Relaxed structures from a DFT study of interstitial Ru at the Lomer edge dislocation in Si (Fd-3m)

They can include metastable forms and reference structures, such as a clean host or a free molecule. Learned potentials proposed many of the starting structures, and made any amorphous part.

The defect in the dipole's cell (RuSi560), relaxed in r2SCAN:
561
Lattice="19.118 -19.3038 -1.9265 19.1181 19.3038 1.9234 0 0 15.3992" pbc="T T T"
Si 19.267 -17.185 -0.005
Si 21.262 -15.822 0.006
Si 15.902 -11.66 0
Si 19.651 -11.701 0.002
Si 23.477 -11.722 0
Si 12.134 -11.548 -0.001
Si 25.452 -10.369 -0.001
Si 10.199 -10.287 -0.001
Si 14.054 -10.279 -0.002
Si 17.791 -10.299 0
Si 21.569 -10.318 -0.001
Si 8.264 -6.467 -0.001
Si 12.107 -6.463 -0.002
Si 15.82 -6.299 -0.002
Si 19.525 -6.184 -0.002
Si 23.389 -6.162 -0.002
Si 27.323 -6.063 -0.001
Si 31.237 -6.073 -0.001
Si 10.184 -5.232 -0.002
Si 6.479 -5.018 -0.002
Si 13.89 -5.015 -0.002
Si 17.572 -4.806 -0.002
Si 21.389 -4.8 -0.002
Si 33.282 -4.777 0
Si 25.276 -4.742 -0.002
Si 29.27 -4.612 0
Si 8.997 -1.24 -0.002
Si 11.378 -1.24 -0.001
Si 31.575 -0.937 0.003
Si 5.404 -0.752 -0.002
Si 14.975 -0.759 -0.002
Si 18.851 -0.704 -0.002
Si 22.729 -0.666 -0.002
Si 33.861 -0.667 0.027
Si 1.496 -0.626 -0.006
Si 26.683 -0.556 -0.002
Si 17.539 -15.683 0.074
Ru 36.077 -0.803 0.072
Si 18.843 -18.576 1.884
Si 21.422 -14.466 1.934
Si 23.415 -13.118 1.929
Si 15.837 -12.97 1.926
Si 10.193 -9.007 1.924
Si 14.048 -8.997 1.924
Si 17.782 -8.967 1.925
Si 21.556 -8.935 1.926
Si 25.442 -8.94 1.926
Si 29.299 -8.947 1.927
Si 8.259 -7.743 1.923
Si 12.121 -7.738 1.923
Si 15.891 -7.61 1.924
Si 23.471 -7.558 1.925
Si 19.627 -7.548 1.924
Si 27.363 -7.501 1.929
Si 10.179 -3.986 1.922
Si 6.563 -3.714 1.922
Si 13.796 -3.713 1.923
Si 17.381 -3.45 1.922
Si 21.206 -3.43 1.923
Si 25.139 -3.348 1.925
Si 8.489 -2.471 1.922
Si 11.871 -2.474 1.923
Si 4.962 -2.09 1.918
Si 15.394 -2.092 1.923
Si 35.374 -2.098 1.893
Si 19.192 -2.047 1.923
Si 23.046 -2.019 1.924
Si 27.026 -1.909 1.934
Si 7.946 1.898 1.924
Si 12.452 1.896 1.924
Si 3.96 2.039 1.922
Si 16.457 2.023 1.924
Si 20.321 2.056 1.923
Si 24.126 2.098 1.922
Si 31.07 2.42 1.913
Si 27.658 2.474 1.914
Si 10.199 3.108 1.925
Si 14.35 3.341 1.925
Si 6.058 3.351 1.925
Si 18.301 3.437 1.924
Si 22.134 3.46 1.923
Si 25.728 3.718 1.918
Si 32.961 3.726 1.904
Si 29.378 3.957 1.908
Si 8.257 7.477 1.925
Si 12.131 7.474 1.925
Si 16.04 7.565 1.925
Si 19.884 7.562 1.924
Si 23.617 7.626 1.923
Si 27.392 7.742 1.92
Si 10.19 8.913 1.926
Si 14.056 8.924 1.925
Si 17.956 8.953 1.925
Si 21.725 8.988 1.923
Si 25.464 9.007 1.921
Si 23.667 13.002 1.922
Si 16.083 13.127 1.926
Si 19.962 13.109 1.924
Si 18.088 14.48 1.923
Si 21.91 14.495 1.922
Si 17.658 -14.376 1.988
Si 19.594 -13.03 1.952
Si 33.345 -3.454 1.982
Si 29.197 -3.21 1.978
Si 31.385 -2.08 2.033
Si 34.724 2.291 2.044
Si 19.193 -17.249 3.831
Si 21.213 -15.86 3.841
Si 17.406 -15.818 3.844
Si 12.132 -11.553 3.848
Si 10.198 -10.29 3.847
Si 8.263 -6.467 3.848
Si 12.105 -6.461 3.846
Si 15.819 -6.296 3.847
Si 19.524 -6.181 3.848
Si 23.391 -6.156 3.848
Si 10.182 -5.231 3.847
Si 6.478 -5.017 3.846
Si 13.889 -5.013 3.848
Si 17.572 -4.804 3.847
Si 21.389 -4.797 3.849
Si 8.994 -1.241 3.847
Si 11.376 -1.239 3.848
Si 5.399 -0.761 3.845
Si 14.974 -0.759 3.848
Si 1.525 -0.701 3.837
Si 18.85 -0.704 3.848
Si 22.725 -0.663 3.849
Si 35.892 -0.688 3.794
Si 31.939 -0.57 3.824
Si 7.537 0.548 3.846
Si 12.839 0.546 3.849
Si 3.596 0.678 3.84
Si 16.785 0.671 3.849
Si 20.662 0.714 3.849
Si 34.124 0.782 3.815
Si 28.129 1.244 3.845
Si 10.198 4.568 3.85
Si 14.223 4.737 3.85
Si 18.12 4.807 3.849
Si 21.94 4.817 3.848
Si 25.623 5.021 3.844
Si 33.034 5.027 3.839
Si 29.342 5.219 3.833
Si 16.115 6.163 3.85
Si 19.985 6.195 3.849
Si 23.692 6.31 3.846
Si 27.416 6.457 3.839
Si 31.249 6.477 3.845
Si 17.951 10.344 3.849
Si 21.72 10.324 3.849
Si 25.456 10.294 3.846
Si 19.871 11.743 3.849
Si 23.61 11.684 3.846
Si 18.224 15.905 3.802
Si 22.074 15.867 3.838
Si 20.262 17.291 3.817
Si 15.893 -11.66 3.851
Si 19.657 -11.688 3.871
Si 23.476 -11.721 3.854
Si 25.453 -10.369 3.853
Si 14.048 -10.277 3.85
Si 17.786 -10.301 3.85
Si 21.574 -10.309 3.86
Si 27.316 -6.075 3.869
Si 31.231 -6.092 3.875
Si 33.283 -4.817 3.898
Si 25.28 -4.74 3.853
Si 29.261 -4.64 3.889
Si 26.667 -0.544 3.853
Si 24.536 0.767 3.85
Si 30.511 1.236 3.852
Si 6.178 4.745 3.851
Si 8.237 6.032 3.851
Si 12.159 6.028 3.85
Si 14.05 10.356 3.852
Si 16.026 11.724 3.851
Si 12.112 11.793 3.856
Si 18.841 -18.585 5.769
Si 17.59 -14.468 5.768
Si 21.394 -14.492 5.768
Si 19.544 -13.086 5.77
Si 23.395 -13.134 5.769
Si 15.831 -12.981 5.771
Si 10.191 -9.008 5.772
Si 14.043 -8.99 5.771
Si 17.778 -8.963 5.772
Si 29.299 -8.953 5.785
Si 21.566 -8.917 5.772
Si 25.442 -8.94 5.78
Si 8.258 -7.744 5.772
Si 12.117 -7.734 5.772
Si 15.888 -7.605 5.772
Si 19.626 -7.545 5.772
Si 23.48 -7.548 5.775
Si 27.363 -7.507 5.788
Si 10.185 -3.987 5.773
Si 6.573 -3.717 5.772
Si 13.798 -3.712 5.773
Si 17.385 -3.449 5.772
Si 21.214 -3.427 5.773
Si 33.451 -3.362 5.776
Si 25.162 -3.339 5.774
Si 29.302 -3.126 5.776
Si 8.496 -2.473 5.772
Si 11.874 -2.472 5.773
Si 4.975 -2.094 5.771
Si 15.398 -2.091 5.773
Si 19.197 -2.046 5.773
Si 23.057 -2.016 5.774
Si 35.552 -2.019 5.759
Si 27.058 -1.896 5.776
Si 31.568 -1.905 5.771
Si 7.934 1.895 5.773
Si 12.448 1.895 5.774
Si 3.932 2.024 5.77
Si 16.454 2.023 5.774
Si 20.315 2.057 5.773
Si 24.113 2.101 5.774
Si 34.535 2.107 5.759
Si 27.634 2.479 5.771
Si 31.017 2.473 5.774
Si 10.192 3.106 5.774
Si 6.04 3.344 5.772
Si 14.346 3.34 5.774
Si 18.296 3.437 5.774
Si 22.125 3.462 5.774
Si 25.711 3.724 5.773
Si 32.934 3.726 5.765
Si 29.328 3.988 5.77
Si 8.257 7.476 5.777
Si 12.131 7.473 5.777
Si 16.04 7.565 5.776
Si 19.884 7.562 5.773
Si 23.618 7.624 5.772
Si 27.392 7.738 5.766
Si 10.191 8.912 5.779
Si 14.056 8.923 5.777
Si 17.957 8.953 5.775
Si 21.727 8.986 5.773
Si 25.466 9.005 5.769
Si 23.666 13.003 5.768
Si 16.097 13.122 5.779
Si 19.952 13.129 5.761
Si 18.079 14.523 5.757
Si 21.909 14.501 5.763
Si 19.197 -17.246 7.702
Si 21.216 -15.858 7.696
Si 17.408 -15.816 7.693
Si 15.891 -11.659 7.69
Si 19.656 -11.687 7.669
Si 23.472 -11.726 7.688
Si 12.131 -11.552 7.696
Si 25.447 -10.379 7.693
Si 10.196 -10.289 7.698
Si 14.046 -10.276 7.693
Si 17.785 -10.301 7.692
Si 21.573 -10.311 7.682
Si 8.267 -6.468 7.698
Si 12.108 -6.462 7.698
Si 15.821 -6.295 7.698
Si 19.528 -6.18 7.697
Si 23.4 -6.152 7.699
Si 31.267 -6.051 7.702
Si 27.345 -6.043 7.7
Si 10.185 -5.231 7.698
Si 6.483 -5.019 7.698
Si 13.891 -5.013 7.698
Si 17.575 -4.804 7.697
Si 21.395 -4.796 7.698
Si 33.329 -4.751 7.704
Si 25.291 -4.734 7.699
Si 29.308 -4.583 7.701
Si 8.995 -1.241 7.698
Si 11.377 -1.239 7.699
Si 5.4 -0.763 7.698
Si 14.975 -0.76 7.698
Si 1.53 -0.705 7.697
Si 18.85 -0.704 7.698
Si 22.726 -0.663 7.699
Si 35.896 -0.666 7.698
Si 26.671 -0.543 7.699
Si 31.968 -0.549 7.699
Si 7.537 0.546 7.698
Si 12.839 0.546 7.698
Si 3.595 0.673 7.697
Si 16.785 0.671 7.698
Si 20.662 0.714 7.698
Si 24.536 0.768 7.699
Si 34.103 0.779 7.695
Si 28.13 1.246 7.698
Si 30.513 1.241 7.698
Si 10.193 4.565 7.699
Si 6.166 4.738 7.697
Si 14.222 4.736 7.7
Si 18.118 4.807 7.699
Si 21.935 4.819 7.699
Si 25.616 5.025 7.699
Si 33.028 5.026 7.696
Si 29.324 5.234 7.698
Si 8.229 6.026 7.698
Si 12.157 6.025 7.7
Si 16.114 6.163 7.7
Si 19.982 6.196 7.699
Si 23.687 6.314 7.7
Si 27.402 6.47 7.698
Si 31.242 6.474 7.696
Si 17.957 10.343 7.701
Si 21.717 10.331 7.694
Si 25.457 10.291 7.696
Si 14.055 10.356 7.704
Si 16.036 11.723 7.704
Si 23.611 11.685 7.693
Si 12.113 11.784 7.719
Si 19.867 11.755 7.693
Si 22.104 15.85 7.694
Si 18.277 15.876 7.693
Si 20.295 17.26 7.69
Si 17.658 -14.371 9.547
Si 18.849 -18.57 9.648
Si 21.424 -14.462 9.603
Si 23.416 -13.118 9.612
Si 15.836 -12.968 9.615
Si 19.595 -13.028 9.587
Si 10.192 -9.006 9.623
Si 14.047 -8.996 9.62
Si 17.783 -8.967 9.618
Si 21.556 -8.936 9.616
Si 25.439 -8.945 9.613
Si 29.302 -8.949 9.616
Si 8.258 -7.742 9.624
Si 12.121 -7.737 9.622
Si 15.891 -7.609 9.621
Si 23.472 -7.559 9.618
Si 19.627 -7.548 9.619
Si 27.361 -7.509 9.609
Si 10.186 -3.987 9.623
Si 6.574 -3.717 9.623
Si 13.799 -3.713 9.623
Si 17.386 -3.45 9.623
Si 21.215 -3.428 9.623
Si 33.456 -3.357 9.63
Si 25.163 -3.338 9.623
Si 29.305 -3.124 9.625
Si 8.496 -2.473 9.623
Si 11.875 -2.472 9.624
Si 4.976 -2.094 9.625
Si 15.398 -2.092 9.623
Si 19.197 -2.047 9.623
Si 23.058 -2.016 9.623
Si 35.554 -2.015 9.642
Si 27.06 -1.896 9.622
Si 31.571 -1.902 9.63
Si 7.935 1.895 9.623
Si 12.449 1.895 9.624
Si 3.934 2.025 9.624
Si 16.454 2.023 9.624
Si 20.315 2.057 9.624
Si 24.113 2.101 9.623
Si 34.537 2.108 9.628
Si 27.635 2.478 9.625
Si 31.019 2.473 9.622
Si 10.193 3.106 9.623
Si 6.041 3.343 9.623
Si 14.347 3.339 9.624
Si 18.297 3.437 9.624
Si 22.125 3.462 9.624
Si 25.712 3.723 9.624
Si 32.936 3.726 9.626
Si 29.329 3.988 9.626
Si 8.253 7.469 9.623
Si 12.132 7.471 9.625
Si 16.043 7.563 9.625
Si 19.886 7.563 9.625
Si 23.615 7.629 9.625
Si 27.39 7.74 9.629
Si 10.187 8.902 9.627
Si 14.06 8.921 9.626
Si 17.96 8.952 9.626
Si 21.722 8.995 9.624
Si 25.464 9.008 9.625
Si 23.674 12.997 9.621
Si 16.106 13.131 9.626
Si 19.966 13.117 9.624
Si 18.098 14.504 9.625
Si 21.919 14.493 9.622
Si 19.277 -17.17 11.526
Si 21.269 -15.815 11.529
Si 17.542 -15.675 11.459
Si 15.902 -11.66 11.542
Si 19.651 -11.7 11.539
Si 23.476 -11.722 11.542
Si 12.134 -11.548 11.546
Si 25.452 -10.37 11.543
Si 10.199 -10.287 11.548
Si 14.054 -10.279 11.546
Si 17.791 -10.299 11.543
Si 21.569 -10.318 11.543
Si 8.264 -6.467 11.549
Si 12.108 -6.463 11.548
Si 15.821 -6.299 11.547
Si 19.525 -6.184 11.546
Si 23.39 -6.162 11.544
Si 27.318 -6.075 11.528
Si 31.244 -6.077 11.535
Si 10.185 -5.232 11.548
Si 6.479 -5.017 11.55
Si 13.891 -5.015 11.547
Si 17.573 -4.806 11.547
Si 21.39 -4.8 11.546
Si 33.301 -4.792 11.525
Si 25.279 -4.743 11.542
Si 29.265 -4.638 11.512
Si 8.995 -1.241 11.548
Si 11.377 -1.24 11.549
Si 14.975 -0.76 11.548
Si 18.851 -0.704 11.548
Si 22.726 -0.664 11.548
Si 26.668 -0.544 11.545
Si 7.539 0.548 11.549
Si 12.84 0.546 11.548
Si 16.786 0.67 11.548
Si 20.663 0.713 11.548
Si 24.537 0.767 11.547
Si 30.513 1.236 11.545
Si 10.198 4.566 11.548
Si 6.177 4.743 11.545
Si 14.224 4.736 11.549
Si 18.121 4.806 11.549
Si 21.94 4.817 11.55
Si 8.236 6.028 11.548
Si 12.16 6.026 11.549
Si 19.985 6.195 11.55
Si 23.692 6.312 11.549
Si 31.248 6.478 11.546
Si 17.956 10.345 11.55
Si 25.455 10.296 11.549
Si 14.056 10.357 11.548
Si 16.035 11.725 11.549
Si 12.118 11.792 11.541
Si 22.105 15.85 11.549
Si 5.401 -0.761 11.55
Si 1.529 -0.7 11.556
Si 35.904 -0.682 11.605
Si 31.946 -0.565 11.575
Si 3.599 0.678 11.553
Si 34.131 0.784 11.574
Si 28.132 1.243 11.551
Si 25.623 5.022 11.551
Si 33.033 5.028 11.551
Si 29.342 5.219 11.562
Si 16.117 6.162 11.55
Si 27.416 6.458 11.556
Si 21.717 10.332 11.552
Si 23.609 11.687 11.55
Si 19.867 11.756 11.555
Si 18.278 15.877 11.555
Si 20.297 17.261 11.552
Si 34.729 2.298 13.34
Si 18.824 -18.452 13.445
Si 33.389 -3.411 13.443
Si 29.207 -3.207 13.424
Si 31.401 -2.075 13.37
Si 21.423 -14.464 13.47
Si 17.634 -14.421 13.468
Si 19.573 -13.055 13.47
Si 23.415 -13.116 13.471
Si 15.85 -12.967 13.471
Si 10.194 -9.006 13.473
Si 14.049 -8.997 13.472
Si 17.783 -8.968 13.471
Si 21.557 -8.935 13.47
Si 25.442 -8.941 13.47
Si 29.3 -8.947 13.47
Si 8.259 -7.743 13.473
Si 12.123 -7.738 13.472
Si 15.892 -7.61 13.472
Si 23.472 -7.559 13.47
Si 19.627 -7.549 13.471
Si 27.363 -7.501 13.468
Si 10.182 -3.986 13.473
Si 6.567 -3.713 13.474
Si 13.797 -3.714 13.472
Si 17.383 -3.452 13.472
Si 21.207 -3.431 13.472
Si 25.141 -3.349 13.47
Si 8.492 -2.472 13.473
Si 11.873 -2.474 13.473
Si 4.968 -2.09 13.477
Si 15.396 -2.093 13.472
Si 19.193 -2.048 13.473
Si 23.047 -2.02 13.472
Si 27.029 -1.91 13.463
Si 7.947 1.898 13.472
Si 12.453 1.896 13.474
Si 3.96 2.038 13.472
Si 16.458 2.023 13.473
Si 20.322 2.057 13.473
Si 24.127 2.098 13.475
Si 31.072 2.419 13.484
Si 27.659 2.475 13.481
Si 10.199 3.107 13.473
Si 6.058 3.349 13.471
Si 14.35 3.34 13.474
Si 18.301 3.436 13.474
Si 22.135 3.46 13.474
Si 25.729 3.718 13.477
Si 32.963 3.727 13.486
Si 29.381 3.956 13.487
Si 8.257 7.476 13.471
Si 12.132 7.473 13.473
Si 16.041 7.565 13.474
Si 19.884 7.563 13.474
Si 23.618 7.626 13.472
Si 27.392 7.743 13.475
Si 10.191 8.912 13.471
Si 14.057 8.924 13.474
Si 17.957 8.954 13.475
Si 21.726 8.987 13.472
Si 25.465 9.008 13.474
Si 23.667 13.004 13.476
Si 16.099 13.126 13.474
Si 19.954 13.13 13.486
Si 18.081 14.522 13.491
Si 21.911 14.501 13.48
Si 35.453 -2.029 13.555
Si 12.841 0.546 15.398
Si 7.544 0.551 15.398
Si 3.606 0.69 15.397
Si 16.787 0.67 15.398
Si 20.665 0.712 15.398
Si 24.545 0.759 15.398
Si 28.159 1.225 15.397
Si 30.56 1.164 15.399
Si 34.97 1.278 15.386
Si 10.199 4.568 15.398
Si 6.179 4.746 15.397
Si 14.224 4.737 15.399
Si 18.121 4.807 15.399
Si 21.941 4.817 15.398
Si 25.622 5.024 15.397
Si 33.042 5.046 15.395
Si 29.342 5.226 15.397
Si 8.238 6.033 15.398
Si 12.16 6.028 15.399
Si 16.116 6.164 15.399
Si 19.985 6.195 15.399
Si 23.692 6.312 15.397
Si 27.415 6.461 15.397
Si 31.248 6.483 15.396
Si 17.951 10.345 15.4
Si 21.72 10.324 15.397
Si 25.456 10.296 15.397
Si 14.05 10.357 15.399
Si 16.026 11.725 15.4
Si 19.872 11.743 15.398
Si 23.61 11.685 15.398
Si 12.113 11.794 15.396
Si 18.241 15.902 15.441
Si 22.083 15.866 15.405
Si 20.273 17.287 15.42
